Crystal record: CaMg3P2N6 (P1)

CaMg3P2N6 was built from Mg2AsN3 (Cmc21; itself a constructed crystal) by replacing 25% of the Mg by Ca in an ordered pattern, then replacing As by P.

Method
We optimised the atoms and lattice with plane-wave r2SCAN in our DFT code. We then ran the hybrid HSE06 (VASP) on the result. For comparison we relaxed it with PBEsol (our DFT code).

Computing times, on virtual CPUs of a shared AMD EPYC server
Method | k-points | One run
r2SCAN (our DFT code) | 5×5×5 | 83 s on 1 CPU
PBEsol (our DFT code) | 5×5×5 | 49 s on 1 CPU
SCAN (VASP) | 5×5×5 | not given
HLE17 (VASP) | 5×5×5 | not given
HISS+SOC (our DFT code) | 3×3×3 | 3.5 min on 2 CPUs
HSE06 (VASP) | 3×3×3 | not given
One run is the wall time to compute the 12-atom cell from scratch, at fixed geometry with those k-points, plus any analysis of its bands, orbitals and charges, which differs between methods.

The formation energy's elemental references include orthorhombic P.

Structure
The crystal is triclinic (P1). Its primitive cell in POSCAR format:
CaMg3P2N6
1.0
4.9676 -2.8821 0.0075
4.9651 2.8777 0.014
0.0108 0.006 4.8263
N Ca Mg P
6 1 3 2
Direct
0.5736 0.3793 0.8436
0.3902 0.6056 0.3472
0.9366 0.3382 0.4611
0.0492 0.7051 0.9262
0.6617 0.0596 0.4179
0.3835 0.911 0.9218
0.9942 0.3306 0.9682
0.0013 0.6839 0.4865
0.6716 0.0049 0.991
0.3442 0.984 0.4858
0.6522 0.3368 0.5031
0.3417 0.661 0.9964

Properties
Band gap (eV): r2SCAN gives 4.04, HSE06 gives 4.78, PBEsol gives 3.39
Formation energy (eV/atom): r2SCAN gives −1.135, PBEsol gives −1.055
Volume per atom (Å³): r2SCAN gives 11.50, PBEsol gives 11.51
Mean static permittivity: r2SCAN gives 9.6, PBEsol gives 10.1
Bulk modulus (GPa): PBEsol gives 148
Harmonic-mean electron mass (m_e): r2SCAN gives 0.416, PBEsol gives 0.409

In r2SCAN the gap is indirect; the valence edge is mainly N p; the conduction edge is mainly N s and Mg s. The cohesive energies that follow leave out zero-point motion and spin-orbit coupling. Auxiliary-field quantum Monte Carlo (AFQMC, in our DFT code with VASP) gives a cohesive energy of 4.67 ± 0.07 eV/atom at the r2SCAN geometry, while PBEsol gives 5.01, r2SCAN gives 4.69, Hartree-Fock gives 2.64 and the RPA on Hartree-Fock's orbitals gives 4.28.

Stability
At 0 K, r2SCAN finds no imaginary vibration at the zone centre.